Relaxed crystal structures

CO (Pnma), relaxed in r2SCAN+rVV10:
{"group": "Pnma", "cell": {"a": 7.663, "b": 5.494, "c": 3.797}, "sites": [["C", "4c", 0.1065, 0.25, 0.067], ["O", "4c", 0.2283, 0.25, 0.9004]]}

BO (Pnnm), relaxed in r2SCAN+rVV10:
{"group": "Pnnm", "cell": {"a": 5.235, "b": 6.489, "c": 2.348}, "sites": [["B", "4g", 0.1267, 0.0834, 0], ["O", "4g", 0.7379, 0.3489, 0]]}
